Relaxed structures from a DFT study of interstitial H in amorphous In-Ga-Zn oxide (In:Ga:Zn = 5:1:6)

They can include metastable forms and reference structures, such as a clean host or a free molecule. Learned potentials proposed many of the starting structures, and made any amorphous part.

A periodic cell (Ga6HIn30O90Zn36, charge -1), relaxed in HSE06:
163
Lattice="12.7649 0 0 0 12.7649 0 0 0 12.7649" pbc="T T T"
O 3.034 4.38 0.195
Zn 3.263 6.564 0.179
Zn 7.258 8.275 0.229
O 7.368 10.356 0.299
Ga 1.922 12.745 0.385
O 5.666 2.893 0.538
O 8.636 6.867 0.477
Zn 10.345 7.808 0.508
O 9.335 12.557 0.517
Zn 5.99 4.799 0.685
O 5.189 6.552 0.698
Zn 3.699 2.666 0.76
Zn 9.099 2.357 0.878
O 0.028 4.773 0.984
O 9.631 4.306 1.079
O 11.091 2.017 1.177
O 5.5 12.638 1.498
Ga 11.366 3.821 1.581
O 10.13 9.543 1.568
O 4.119 9.781 1.675
O 2.165 6.518 1.785
O 0.59 9.232 1.847
Zn 6.335 1.717 1.908
Zn 1.957 4.424 1.936
In 0.198 7.04 1.912
O 11.903 12.289 1.943
In 6.007 10.609 1.975
O 2.274 12.279 2.104
O 6.804 8.568 2.158
O 10.898 6.684 2.316
O 8.158 1.656 2.389
In 8.938 5.871 2.394
Ga 5.82 7.035 2.358
O 2.71 2.58 2.543
O 6.907 5.504 2.535
Zn 8.777 12.523 2.469
In 11.929 10.465 2.814
Zn 8.626 9.254 2.867
In 2.636 10.323 3.022
In 3.795 0.545 3.052
In 11.66 1.197 3.166
O 7.71 11.034 3.26
O 11.619 3.363 3.35
O 5.348 1.892 3.494
Zn 2.886 6.705 3.596
O 4.811 6.963 3.814
O 8.9 4.264 3.986
O 2.115 4.921 3.997
O 8.827 7.636 3.965
O 4.207 11.357 4.013
O 9.824 0.522 4.075
O 0.28 7.281 4.095
Zn 8.561 2.175 4.239
O 0.865 10.661 4.18
In 10.923 7.5 4.298
O 2.773 8.597 4.369
O 11.006 9.615 4.396
Zn 7.2 5.121 4.579
O 0.292 1.101 4.654
In 2.622 2.973 4.722
Ga 10.566 4.03 4.719
H 5.804 4.364 4.89
Zn 0.951 8.849 5.019
O 3.39 1.05 5.087
Zn 0.637 5.383 5.227
O 11.362 5.573 5.158
Zn 7.214 11.13 5.2
In 4.588 8.313 5.369
Zn 0.648 12.15 5.412
In 5.567 1.742 5.504
O 6.474 9.232 5.793
O 7.555 2.251 5.884
Zn 9.857 12.548 5.856
O 10.542 2.692 5.95
In 4.036 11.954 6.043
O 6.078 12.481 5.99
O 1.104 3.47 6.058
In 8.288 8.149 6.107
Zn 12.44 2.114 6.158
O 7.536 6.242 6.15
O 8.912 10.77 6.243
O 4.343 3.196 6.439
Zn 5.311 5.004 6.394
O 10.38 7.973 6.423
O 11.678 11.99 6.435
O 4.169 6.58 6.458
In 11.106 9.955 6.506
O 4.067 9.887 6.846
O 2 11.877 6.801
O 0.407 9.138 6.911
Zn 11.211 6.293 7.003
O 0.374 5.8 7.25
O 9.396 0.204 7.844
In 7.989 1.761 7.829
Zn 10.527 3.321 7.835
O 9.977 5.175 7.833
Zn 8.037 5.314 7.776
In 2.192 9.932 7.82
In 5.919 9.495 7.901
O 4.127 0.442 8.003
In 1.054 3.924 8.127
Zn 0.417 7.502 8.13
O 12.233 2.505 8.18
O 6.176 4.767 8.189
O 8.024 8.979 8.215
Ga 2.279 0.106 8.427
In 3.713 6.542 8.434
Zn 11.422 12.441 8.373
In 4.203 2.653 8.473
In 8.62 11.06 8.496
O 10.721 10.499 8.597
O 2.925 4.611 8.669
O 2.211 7.989 8.717
O 2.106 1.907 8.893
O 5.218 7.918 8.937
O 6.297 1.838 8.961
O 9.007 3.061 8.993
O 6.483 11.142 8.983
Zn 5.571 0.028 9.255
O 11.595 7.302 9.285
O 2.65 11.242 9.338
O 0.35 12.611 9.28
Zn 10.198 5.957 9.603
O 8.246 6.309 9.683
In 6.293 5.655 10.039
Zn 8.181 8.207 10.019
In 11.229 9.188 10.096
In 0.27 1.765 10.235
O 4.476 3.151 10.478
O 0.735 3.82 10.454
O 4.349 6.077 10.53
Zn 1.137 11.31 10.527
Zn 1.797 7.953 10.643
O 0.48 9.396 10.556
Zn 9.889 2.807 10.668
O 8.536 11.385 10.671
O 11.081 1.35 10.883
In 2.858 4.451 10.867
Zn 4.815 8.055 10.87
Zn 6.645 10.575 11.132
In 6.359 2.636 11.203
O 10.587 4.817 11.15
O 6.644 8.514 11.189
O 6.219 0.523 11.303
O 1.632 6.188 11.317
O 9.646 8.728 11.313
Zn 8.227 0.272 11.627
O 7.048 4.659 11.702
In 12.571 5.38 11.706
O 4.827 11.038 11.701
O 8.397 2.196 11.831
O 3.231 8.31 11.885
O 11.452 10.922 11.975
Zn 8.89 5.233 12.141
O 0.631 0.817 12.196
O 1.77 11.025 12.382
In 9.407 10.544 12.535
Ga 4.952 12.669 12.481
O 3.436 0.922 12.629
Zn 3.496 10.034 12.645
In 11.418 0.27 12.698
O 12.187 7.511 12.669
In 0.167 9.613 12.659

A periodic cell (Ga6HIn30O90Zn36, charge +1), relaxed in r2SCAN:
163
Lattice="12.7649 0 0 0 12.7649 0 0 0 12.7649" pbc="T T T"
Zn 3.272 6.702 0.129
O 2.954 4.35 0.232
Zn 7.161 8.236 0.28
O 7.298 10.319 0.345
Zn 3.766 2.671 0.379
Ga 1.846 12.761 0.384
O 8.562 6.851 0.526
Zn 10.264 7.799 0.517
O 9.29 12.566 0.526
O 5.707 2.927 0.566
Zn 5.986 4.852 0.658
O 5.164 6.61 0.71
Zn 9.058 2.331 0.912
O 12.756 4.843 0.931
O 9.608 4.291 1.072
O 11.063 2.011 1.16
Ga 11.363 3.821 1.538
O 10.073 9.525 1.615
O 5.5 0.014 1.703
O 2.153 6.651 1.732
O 4.065 9.849 1.69
Zn 1.893 4.625 1.813
In 0.141 7.078 1.873
O 0.577 9.271 1.866
O 11.893 12.261 1.898
In 5.986 10.585 2.05
Zn 6.329 2.02 2.129
O 2.105 12.302 2.135
O 6.755 8.532 2.249
O 10.857 6.694 2.306
O 8.136 1.597 2.444
In 8.89 5.815 2.433
Ga 5.78 6.987 2.42
O 6.833 5.417 2.503
Zn 8.758 12.481 2.481
O 3.424 2.525 2.589
In 11.819 10.454 2.836
H 4.276 2.94 2.867
Zn 8.601 9.17 2.946
In 3.766 0.377 2.99
In 2.485 10.264 2.998
In 11.7 1.171 3.142
O 11.703 3.354 3.306
O 7.719 10.98 3.288
Zn 2.831 6.712 3.562
O 5.879 2.968 3.81
O 2.123 4.814 3.819
O 8.918 4.145 3.93
O 4.757 6.828 3.87
O 8.755 7.471 3.999
O 4.095 11.3 4.033
O 9.874 0.459 4.073
O 0.291 7.215 4.093
O 0.758 10.601 4.221
Zn 8.65 2.078 4.302
Zn 6.985 4.552 4.336
In 10.893 7.438 4.306
O 2.719 8.565 4.366
O 10.868 9.55 4.398
O 0.36 1.073 4.642
Ga 10.588 3.956 4.664
In 2.847 3.111 4.905
O 3.71 1.161 4.963
Zn 0.628 5.345 5.133
O 11.368 5.504 5.128
Zn 0.898 8.794 5.064
Zn 7.313 11.041 5.232
In 4.545 8.304 5.352
Zn 0.59 12.104 5.432
In 5.714 1.781 5.54
O 6.518 9.054 5.786
O 10.595 2.618 5.908
O 6.146 12.467 5.867
Zn 9.908 12.605 5.907
O 7.686 2.257 6
O 1.173 3.515 6.043
O 7.25 5.685 6.034
Zn 12.518 2.101 6.136
In 8.13 7.666 6.096
In 4.101 11.97 6.053
O 8.924 10.883 6.318
O 4.498 3.365 6.406
O 10.248 7.849 6.432
O 4.12 6.597 6.494
In 10.956 9.896 6.515
O 11.677 11.928 6.471
Zn 5.407 5.166 6.602
O 2.042 11.943 6.75
O 4.091 9.889 6.839
O 0.335 9.131 6.924
Zn 11.241 6.229 6.963
O 0.389 5.834 7.216
Zn 10.522 3.3 7.778
O 9.935 5.162 7.753
In 2.163 9.978 7.777
O 4.182 0.528 7.941
In 8.019 1.651 7.947
Zn 7.997 4.895 7.946
In 5.945 9.458 7.886
O 9.485 0.199 7.957
O 12.241 2.521 8.128
In 1.045 3.968 8.133
Zn 0.364 7.522 8.149
O 8.012 8.917 8.196
Ga 2.321 0.171 8.395
O 6.074 4.676 8.422
Zn 11.448 12.38 8.413
In 4.28 2.776 8.531
In 3.64 6.585 8.479
In 8.612 11.033 8.533
O 10.701 10.437 8.628
O 2.949 4.621 8.678
O 2.171 8.049 8.719
O 2.132 1.967 8.862
O 6.293 1.845 9.037
O 8.949 3.162 8.96
O 5.259 7.854 8.953
O 6.445 11.141 8.989
Zn 5.523 0.026 9.312
O 2.718 11.294 9.293
O 0.39 12.633 9.263
Zn 10.161 5.964 9.532
O 11.676 7.21 9.461
O 8.238 6.31 9.609
Zn 8.203 8.213 10.015
In 6.261 5.892 10.117
In 0.259 1.801 10.204
In 11.214 9.161 10.165
O 0.692 3.897 10.404
O 0.474 9.458 10.547
Zn 1.196 11.326 10.479
O 4.377 3.086 10.638
O 4.263 6.141 10.622
Zn 1.746 8.004 10.644
Zn 9.896 2.879 10.661
O 8.483 11.379 10.707
O 11.05 1.374 10.818
In 2.797 4.507 10.879
Zn 4.761 8.18 10.852
O 10.524 4.832 11.115
In 6.394 2.706 11.184
O 6.626 8.455 11.195
Zn 6.636 10.565 11.157
O 6.224 0.574 11.373
O 1.621 6.26 11.38
O 9.591 8.708 11.353
Zn 8.221 0.303 11.629
In 12.488 5.516 11.614
O 7.022 4.73 11.698
O 8.422 2.234 11.822
O 4.868 11.094 11.792
O 3.196 8.432 11.854
O 11.384 10.928 11.964
O 0.605 0.905 12.202
Zn 8.872 5.239 12.16
O 1.747 11.07 12.357
O 12.118 7.585 12.648
In 9.349 10.536 12.582
Ga 5.032 12.712 12.608
In 11.374 0.287 12.655
O 3.437 0.852 12.705
In 0.141 9.678 12.668
Zn 3.475 10.125 12.658

A periodic cell (Ga6HIn30O90Zn36, charge +1), relaxed in HSE06:
163
Lattice="12.7649 0 0 0 12.7649 0 0 0 12.7649" pbc="T T T"
Zn 3.235 6.685 0.115
O 2.924 4.319 0.204
O 7.326 10.248 0.234
Zn 7.198 8.198 0.25
Zn 3.738 2.641 0.37
Ga 1.843 12.755 0.364
O 5.68 2.867 0.533
O 8.621 6.858 0.506
Zn 10.322 7.797 0.509
O 9.289 12.545 0.513
Zn 5.961 4.796 0.678
O 5.094 6.536 0.727
Zn 9.039 2.374 0.899
O 9.637 4.298 1.022
O 0.025 4.761 1.007
O 11.039 1.995 1.199
Ga 11.349 3.796 1.581
O 10.093 9.53 1.595
O 4.065 9.867 1.727
O 5.451 12.758 1.674
O 2.147 6.605 1.751
Zn 1.939 4.579 1.852
In 0.162 7.074 1.89
O 0.57 9.259 1.861
In 6.001 10.578 1.922
O 11.841 12.263 1.941
Zn 6.279 1.95 2.102
O 2.106 12.305 2.106
O 6.732 8.529 2.178
O 10.894 6.658 2.296
O 8.101 1.591 2.394
O 6.841 5.427 2.438
In 8.905 5.79 2.361
Ga 5.76 6.983 2.383
O 3.412 2.5 2.507
Zn 8.763 12.493 2.465
H 4.238 2.914 2.835
Zn 8.581 9.172 2.848
In 11.835 10.445 2.826
In 3.715 0.406 3.005
In 2.499 10.282 3.029
In 11.671 1.166 3.177
O 7.686 10.972 3.225
O 11.681 3.34 3.344
Zn 2.844 6.723 3.565
O 5.847 2.932 3.781
O 8.915 4.125 3.876
O 2.176 4.806 3.872
O 4.768 6.873 3.854
O 8.772 7.464 3.858
O 9.832 0.484 4.076
O 0.294 7.189 4.103
O 4.005 11.38 4.061
Zn 8.608 2.094 4.241
Zn 6.941 4.538 4.231
O 0.762 10.608 4.193
In 10.894 7.424 4.265
O 2.729 8.572 4.389
O 10.927 9.515 4.392
O 0.307 1.052 4.673
Ga 10.554 3.968 4.676
O 3.701 1.245 4.965
In 2.911 3.193 5.013
Zn 0.883 8.803 5.035
O 11.315 5.523 5.147
Zn 0.603 5.348 5.165
Zn 7.298 11.055 5.187
In 4.542 8.27 5.39
Zn 0.567 12.079 5.44
In 5.718 1.78 5.531
O 7.168 5.691 5.81
O 6.534 9.006 5.808
O 6.108 12.463 5.833
O 10.606 2.666 5.946
In 8.068 7.551 5.864
Zn 9.878 12.615 5.906
O 7.689 2.192 5.968
Zn 12.527 2.138 6.141
O 1.197 3.527 6.084
In 4.075 11.991 6.055
O 8.886 10.894 6.303
O 10.118 7.852 6.353
O 11.636 11.897 6.441
O 4.576 3.369 6.491
O 4.175 6.576 6.538
In 10.887 9.881 6.489
Zn 5.526 5.179 6.703
O 4.124 9.912 6.81
O 2.034 11.927 6.752
O 0.355 9.161 6.891
Zn 11.156 6.288 6.973
O 0.322 5.814 7.216
Zn 10.549 3.336 7.797
In 2.209 9.944 7.755
O 9.454 0.21 7.949
O 4.155 0.51 7.94
In 8.031 1.685 7.921
O 9.953 5.191 7.879
In 5.99 9.487 7.88
Zn 0.403 7.538 8.057
O 12.256 2.543 8.163
In 1.024 3.998 8.163
Ga 2.284 0.127 8.398
Zn 8.123 4.887 8.398
O 8.007 8.993 8.363
Zn 11.458 12.362 8.369
In 4.173 2.696 8.532
O 6.239 5.005 8.54
In 3.689 6.583 8.509
In 8.614 11.055 8.534
O 10.695 10.466 8.589
O 2.944 4.612 8.664
O 2.174 8.025 8.702
O 2.117 1.922 8.856
O 6.292 1.904 8.985
O 8.988 3.122 9.002
O 5.12 8.044 8.977
O 6.438 11.178 9.012
O 11.625 7.38 9.246
Zn 5.543 0.077 9.267
O 2.694 11.258 9.28
O 0.381 12.622 9.264
Zn 10.351 6.015 9.627
O 8.437 6.255 10.04
Zn 8.258 8.216 10.094
In 11.224 9.224 10.119
In 0.257 1.778 10.215
In 6.285 6.073 10.339
O 0.748 3.844 10.431
Zn 1.182 11.294 10.474
O 4.378 3.069 10.592
O 4.228 6.172 10.597
Zn 1.717 7.965 10.621
O 0.462 9.438 10.564
Zn 9.938 2.878 10.716
O 8.52 11.411 10.693
Zn 4.677 8.309 10.838
O 11.066 1.361 10.858
In 2.84 4.506 10.863
O 10.652 4.793 11.142
Zn 6.657 10.719 11.111
In 6.376 2.706 11.166
O 6.58 8.123 11.203
O 6.214 0.548 11.33
O 1.617 6.226 11.368
O 9.668 8.751 11.373
Zn 8.259 0.331 11.617
O 6.982 4.69 11.735
In 12.585 5.357 11.744
O 8.405 2.242 11.806
O 3.13 8.44 11.881
O 4.899 11.037 11.877
Zn 8.868 5.329 12.022
O 11.424 10.949 11.985
O 0.594 0.912 12.219
O 1.727 11.063 12.356
O 3.411 0.833 12.613
In 9.391 10.547 12.563
Ga 5.005 12.721 12.575
In 11.384 0.29 12.692
O 12.173 7.542 12.665
In 0.141 9.646 12.665
Zn 3.429 10.118 12.708

A periodic cell (Ga6HIn30O90Zn36, charge +1), relaxed in r2SCAN:
163
Lattice="12.7649 0 0 0 12.7649 0 0 0 12.7649" pbc="T T T"
Ga 5.026 0.026 0
O 3.45 0.952 0.08
Zn 3.278 6.762 0.114
O 2.999 4.432 0.269
Zn 7.094 8.366 0.34
Ga 1.887 0.009 0.36
O 7.238 10.443 0.416
O 8.501 6.957 0.529
Zn 10.255 7.847 0.486
O 9.349 12.594 0.537
Zn 9.162 2.504 0.576
Zn 5.89 4.932 0.653
O 5.191 6.742 0.714
Zn 3.68 2.748 0.845
O 5.616 3.038 0.77
O 0.018 4.928 0.853
O 9.657 4.412 0.95
O 11.088 2.088 1.079
Ga 11.398 3.898 1.446
O 4.084 10.064 1.445
O 10.065 9.549 1.623
O 2.158 6.75 1.693
Zn 1.863 4.694 1.806
In 0.136 7.12 1.807
O 0.592 9.316 1.809
O 5.443 0.064 1.886
O 11.741 12.316 1.979
O 8.208 1.778 2.091
O 2.025 12.236 2.106
Zn 6.236 1.961 2.218
In 5.938 10.673 2.209
In 8.884 5.849 2.349
O 10.861 6.724 2.256
O 6.717 8.617 2.347
Ga 5.801 7.027 2.449
O 6.824 5.436 2.512
Zn 8.778 12.579 2.465
O 3.183 2.441 2.736
H 8.448 2.454 2.753
In 11.834 10.464 2.821
In 2.503 10.227 2.855
In 3.629 0.395 3.029
Zn 8.61 9.211 2.963
In 11.589 1.25 3.137
O 11.76 3.404 3.217
O 7.77 11.054 3.315
Zn 2.825 6.736 3.532
O 8.946 4.072 3.816
O 2.084 4.903 3.788
O 4.756 6.799 3.874
O 4.165 11.201 3.943
O 6.548 2.617 4.044
O 0.282 7.268 4.036
O 8.763 7.446 3.972
O 9.654 0.636 4.151
O 0.786 10.597 4.17
Zn 7.022 4.529 4.261
In 10.908 7.459 4.263
O 2.757 8.593 4.297
O 10.85 9.571 4.384
Ga 10.624 4.006 4.531
O 0.214 1.047 4.65
In 2.841 3.072 4.737
O 3.754 1.063 5.021
Zn 8.634 2.163 4.965
Zn 0.933 8.814 5.015
Zn 0.646 5.351 5.108
O 11.386 5.522 5.083
In 4.555 8.284 5.342
Zn 7.354 11.003 5.253
Zn 0.554 12.076 5.388
In 5.703 1.705 5.72
O 10.511 2.706 5.831
O 6.559 8.959 5.812
O 6.189 12.405 5.9
Zn 9.875 12.519 5.898
O 1.204 3.487 5.97
O 7.195 5.584 5.954
In 4.138 11.878 5.977
Zn 12.503 2.127 6.124
In 8.158 7.547 6.073
O 4.449 3.352 6.315
O 8.94 10.805 6.342
O 10.264 7.804 6.401
Zn 5.317 5.121 6.522
O 4.1 6.598 6.502
In 10.971 9.84 6.516
O 11.649 11.887 6.45
O 7.562 2.395 6.584
O 2.049 11.889 6.673
Zn 11.201 6.141 6.947
O 0.361 9.102 6.893
O 4.133 9.837 6.852
O 0.359 5.797 7.185
Zn 7.895 4.327 7.494
O 9.726 5.186 7.645
Zn 10.481 3.311 7.728
In 2.182 9.96 7.746
O 4.182 0.537 7.86
In 6.006 9.332 7.906
O 9.483 0.119 7.979
O 12.222 2.582 8.057
In 1.107 3.946 8.073
Zn 0.379 7.487 8.111
Ga 2.299 0.185 8.267
O 6.06 4.438 8.319
O 8.076 8.815 8.267
In 7.951 1.412 8.424
Zn 11.431 12.328 8.41
In 4.322 2.734 8.547
In 3.664 6.555 8.502
O 10.728 10.377 8.634
In 8.623 10.936 8.555
O 2.987 4.596 8.673
O 2.199 8.032 8.68
O 2.124 1.959 8.799
O 8.981 3.103 8.923
O 5.431 7.643 8.925
O 6.442 11.071 8.932
O 2.774 11.339 9.221
O 0.404 12.638 9.175
O 6.182 1.48 9.412
Zn 10.065 5.922 9.417
O 11.671 7.142 9.423
Zn 5.15 12.456 9.383
In 6.329 5.642 9.978
O 8.305 6.314 10.128
Zn 8.16 8.23 10.139
In 0.293 1.802 10.17
In 11.234 9.082 10.164
O 0.737 3.893 10.37
Zn 1.218 11.363 10.405
O 0.498 9.479 10.478
Zn 10.034 2.971 10.59
O 4.378 3.074 10.619
O 4.353 6.051 10.613
Zn 1.803 8.046 10.611
O 8.483 11.434 10.704
O 11.095 1.382 10.776
In 2.824 4.466 10.92
Zn 4.902 7.978 10.872
O 10.574 4.861 11.032
O 6.609 8.688 11.242
Zn 6.647 10.702 11.211
O 1.669 6.289 11.327
In 6.298 2.646 11.405
O 9.614 8.783 11.394
O 4.838 11.495 11.423
In 12.506 5.581 11.495
Zn 8.328 0.36 11.639
O 8.493 2.302 11.583
O 6.934 4.669 11.748
O 3.298 8.477 11.752
Zn 8.791 5.436 11.988
O 11.412 10.974 11.995
O 6.518 0.736 12.141
O 0.634 0.891 12.164
O 1.815 11.106 12.254
Zn 3.624 10.251 12.354
In 11.411 0.309 12.649
O 12.119 7.652 12.578
In 0.194 9.727 12.607
In 9.341 10.582 12.61

A periodic cell (Ga6HIn30O90Zn36, charge +1), relaxed in HSE06:
163
Lattice="12.7649 0 0 0 12.7649 0 0 0 12.7649" pbc="T T T"
O 3.421 0.943 0.033
Zn 3.269 6.674 0.143
O 2.988 4.432 0.244
Zn 7.155 8.355 0.337
Ga 1.887 12.732 0.344
O 7.33 10.423 0.445
O 8.55 6.944 0.508
Zn 10.295 7.843 0.473
Zn 9.148 2.47 0.63
Zn 5.921 4.893 0.633
O 9.314 12.616 0.551
O 5.618 2.98 0.677
O 5.174 6.675 0.725
Zn 3.667 2.731 0.79
O 0.031 4.85 0.889
O 9.659 4.383 0.971
O 11.071 2.068 1.143
Ga 11.386 3.876 1.493
O 10.094 9.542 1.612
O 2.144 6.689 1.722
O 4.091 9.865 1.651
O 5.441 0.063 1.819
Zn 1.885 4.641 1.849
In 0.151 7.12 1.826
O 0.561 9.3 1.812
O 11.696 12.313 2.028
O 8.158 1.773 2.145
In 5.958 10.656 2.12
O 2.075 12.212 2.086
Zn 6.186 1.979 2.199
In 8.899 5.852 2.318
O 10.887 6.674 2.266
O 6.736 8.595 2.309
Ga 5.794 7.024 2.428
O 6.852 5.446 2.475
Zn 8.771 12.58 2.486
O 3.123 2.465 2.691
H 8.393 2.458 2.795
In 11.845 10.457 2.82
Zn 8.601 9.229 2.896
In 3.628 0.432 3.006
In 2.518 10.25 2.956
In 11.598 1.245 3.174
O 11.767 3.401 3.253
O 7.731 11.057 3.313
Zn 2.842 6.753 3.545
O 8.956 4.015 3.844
O 2.117 4.91 3.838
O 4.777 6.844 3.878
O 8.783 7.448 3.891
O 6.337 2.718 3.972
O 0.281 7.268 4.036
O 4.121 11.299 3.981
O 9.671 0.635 4.17
Zn 7.014 4.523 4.215
In 10.915 7.463 4.24
O 0.783 10.6 4.168
O 2.755 8.594 4.365
O 10.889 9.559 4.388
Ga 10.647 4.049 4.549
O 0.213 1.031 4.666
In 2.865 3.089 4.731
O 3.775 1.132 4.981
Zn 8.78 2.198 4.994
Zn 0.908 8.815 5.019
Zn 0.659 5.357 5.147
O 11.38 5.564 5.112
Zn 7.336 11.06 5.253
In 4.556 8.294 5.372
Zn 0.553 12.063 5.404
In 5.729 1.758 5.681
O 10.58 2.745 5.849
O 6.561 8.941 5.839
O 7.194 5.612 5.878
In 8.126 7.531 5.922
O 6.182 12.468 5.938
Zn 9.886 12.49 5.9
O 1.245 3.476 5.988
In 4.114 11.946 5.976
Zn 12.542 2.144 6.129
O 10.178 7.828 6.349
O 8.915 10.821 6.344
O 4.474 3.364 6.351
O 11.645 11.856 6.447
O 7.608 2.473 6.492
Zn 5.333 5.154 6.526
O 4.115 6.625 6.531
In 10.929 9.83 6.512
O 2.046 11.898 6.684
O 0.375 9.119 6.893
O 4.168 9.88 6.85
Zn 11.183 6.234 6.982
O 0.359 5.777 7.185
Zn 7.918 4.419 7.464
O 9.74 5.192 7.636
Zn 10.538 3.364 7.746
In 2.214 9.958 7.727
O 4.133 0.564 7.801
In 6.029 9.347 7.927
O 9.481 0.122 7.983
O 12.247 2.584 8.08
In 1.106 3.938 8.085
Zn 0.441 7.484 8.064
Ga 2.281 0.164 8.302
In 8.036 1.507 8.313
O 6.129 4.573 8.296
O 8.07 8.915 8.367
Zn 11.461 12.297 8.394
In 4.263 2.765 8.491
In 3.676 6.573 8.521
O 10.727 10.39 8.616
In 8.63 10.966 8.594
O 2.969 4.618 8.659
O 2.215 8.047 8.696
O 2.123 1.945 8.804
O 9.042 3.132 8.947
O 5.4 7.708 8.963
O 6.439 11.093 8.963
Zn 5.41 12.644 9.055
O 6.221 1.664 9.171
O 11.57 7.195 9.178
O 2.723 11.312 9.216
O 0.395 12.635 9.217
Zn 10.054 5.906 9.429
In 6.343 5.708 9.981
O 8.317 6.346 10.147
In 11.22 9.035 10.073
In 0.29 1.778 10.201
Zn 8.168 8.264 10.192
O 0.76 3.833 10.403
Zn 1.211 11.307 10.424
O 4.382 3.081 10.549
O 0.441 9.436 10.509
Zn 9.997 2.947 10.644
O 4.358 6.049 10.589
Zn 1.77 8.016 10.629
O 8.47 11.411 10.73
O 11.105 1.413 10.852
In 2.839 4.459 10.893
Zn 4.866 8.001 10.915
O 10.599 4.863 11.043
Zn 6.607 10.691 11.245
In 6.287 2.658 11.322
O 1.622 6.229 11.254
O 6.597 8.66 11.281
O 9.682 8.797 11.396
O 8.438 2.274 11.643
In 12.541 5.439 11.587
Zn 8.244 0.332 11.688
O 6.33 0.634 11.714
O 6.937 4.662 11.707
O 3.241 8.379 11.815
O 4.824 11.218 11.8
Zn 8.794 5.431 11.974
O 11.421 11.024 12.053
O 0.625 0.868 12.191
O 1.777 11.046 12.289
O 12.151 7.596 12.6
In 0.132 9.7 12.618
Zn 3.521 10.087 12.595
In 9.383 10.599 12.598
Ga 4.989 0.011 12.715
In 11.408 0.322 12.693

A periodic cell (Ga6HIn30O90Zn36, charge +1), relaxed in r2SCAN:
163
Lattice="12.7649 0 0 0 12.7649 0 0 0 12.7649" pbc="T T T"
Zn 3.154 6.72 0.071
O 3.025 4.395 0.234
Zn 7.175 8.273 0.274
O 7.28 10.338 0.357
Ga 1.829 12.762 0.361
Zn 5.692 4.883 0.453
Zn 10.235 7.772 0.514
O 9.26 12.573 0.506
O 5.635 2.945 0.583
O 5.074 6.685 0.637
O 8.512 6.832 0.566
Zn 3.667 2.661 0.72
Zn 9.007 2.307 0.903
O 12.74 4.817 0.906
O 11.015 2.001 1.126
O 9.55 4.276 1.095
Ga 11.328 3.811 1.497
O 10.038 9.505 1.607
O 5.453 0.016 1.704
O 2.106 6.668 1.704
O 4.056 9.762 1.695
Zn 1.883 4.616 1.806
O 0.542 9.267 1.846
In 0.1 7.079 1.863
O 11.87 12.238 1.851
In 5.936 10.616 2.056
O 2.088 12.224 2.09
Zn 6.277 2.218 2.215
O 6.737 8.526 2.236
O 10.821 6.664 2.304
Ga 5.654 7.062 2.336
O 8.062 1.594 2.442
O 6.703 5.385 2.353
Zn 8.692 12.473 2.443
In 8.833 5.799 2.465
O 3.141 2.451 2.628
In 11.793 10.442 2.821
In 3.691 0.422 2.958
H 6.345 4.698 2.975
Zn 8.576 9.159 2.951
In 2.479 10.263 2.988
In 11.716 1.145 3.087
O 11.731 3.326 3.251
O 7.694 10.972 3.281
Zn 2.789 6.761 3.533
O 2.092 4.905 3.796
O 4.728 6.851 3.832
O 6.101 3.222 3.903
O 8.989 4.17 3.933
O 9.873 0.424 4.034
O 8.721 7.441 4.015
O 4.107 11.313 4
O 0.257 7.254 4.071
O 0.731 10.596 4.2
Zn 8.713 2.023 4.256
In 10.873 7.432 4.296
O 2.708 8.583 4.376
O 10.819 9.551 4.382
O 0.344 1.041 4.603
Ga 10.684 3.942 4.631
In 2.864 3.112 4.682
O 3.778 1.166 4.953
Zn 7.406 4.281 5.042
Zn 0.668 5.359 5.141
O 11.403 5.502 5.126
Zn 0.88 8.804 5.051
Zn 7.314 11.056 5.223
In 4.555 8.327 5.323
Zn 0.592 12.092 5.416
In 5.718 1.838 5.481
O 6.521 9.076 5.785
O 6.213 12.546 5.85
O 10.615 2.609 5.874
Zn 9.915 12.565 5.872
O 7.716 2.407 5.969
O 1.239 3.485 5.972
In 4.144 12.002 6.018
Zn 12.563 2.096 6.093
In 8.165 7.744 6.156
O 7.343 5.757 6.27
O 8.921 10.849 6.311
O 4.528 3.394 6.371
O 10.284 7.846 6.431
O 4.173 6.645 6.508
In 10.974 9.89 6.508
O 11.678 11.92 6.46
Zn 5.399 5.187 6.646
O 2.06 11.952 6.71
O 4.108 9.912 6.817
O 0.335 9.144 6.913
Zn 11.269 6.215 6.961
O 0.432 5.832 7.196
In 2.173 9.996 7.74
Zn 10.553 3.29 7.761
O 10.007 5.156 7.813
O 9.465 0.199 7.899
O 4.192 0.522 7.909
In 8.017 1.658 7.916
In 5.922 9.439 7.893
O 12.271 2.512 8.081
In 1.096 3.933 8.07
Zn 8.052 4.9 8.082
Zn 0.363 7.528 8.128
O 8.003 8.894 8.192
Ga 2.332 0.18 8.357
O 6.078 4.635 8.437
Zn 11.444 12.382 8.397
In 4.309 2.788 8.471
In 3.615 6.598 8.481
In 8.596 11.034 8.521
O 10.682 10.448 8.621
O 2.957 4.632 8.661
O 2.167 8.073 8.693
O 2.142 1.971 8.828
O 8.966 3.152 8.935
O 6.308 1.817 9.007
O 5.266 7.83 8.973
O 6.435 11.13 8.972
O 0.39 12.633 9.238
Zn 5.514 0.02 9.292
O 2.724 11.306 9.26
O 11.681 7.242 9.445
Zn 10.196 5.983 9.575
O 8.251 6.291 9.673
Zn 8.182 8.207 10.023
In 6.23 5.896 10.088
In 0.258 1.796 10.181
In 11.191 9.18 10.169
O 0.699 3.879 10.395
Zn 1.208 11.322 10.448
O 0.454 9.467 10.529
O 4.388 3.086 10.556
O 4.241 6.134 10.627
Zn 1.706 8.002 10.61
Zn 9.879 2.882 10.661
O 8.461 11.377 10.696
O 11.033 1.369 10.773
In 2.807 4.454 10.877
Zn 4.752 8.162 10.889
In 6.343 2.69 11.192
O 10.501 4.826 11.152
O 6.614 8.486 11.198
Zn 6.599 10.591 11.173
O 1.616 6.247 11.347
O 6.192 0.568 11.361
O 9.568 8.694 11.358
Zn 8.185 0.303 11.613
In 12.49 5.491 11.609
O 6.956 4.727 11.679
O 8.388 2.239 11.805
O 3.15 8.459 11.811
O 4.841 11.116 11.829
O 11.352 10.912 11.94
O 0.573 0.895 12.181
Zn 8.807 5.22 12.179
O 1.735 11.072 12.324
In 11.346 0.281 12.614
O 12.09 7.573 12.632
In 0.132 9.682 12.65
In 9.327 10.533 12.58
Ga 4.987 12.757 12.619
O 3.395 0.904 12.707
Zn 3.455 10.122 12.674
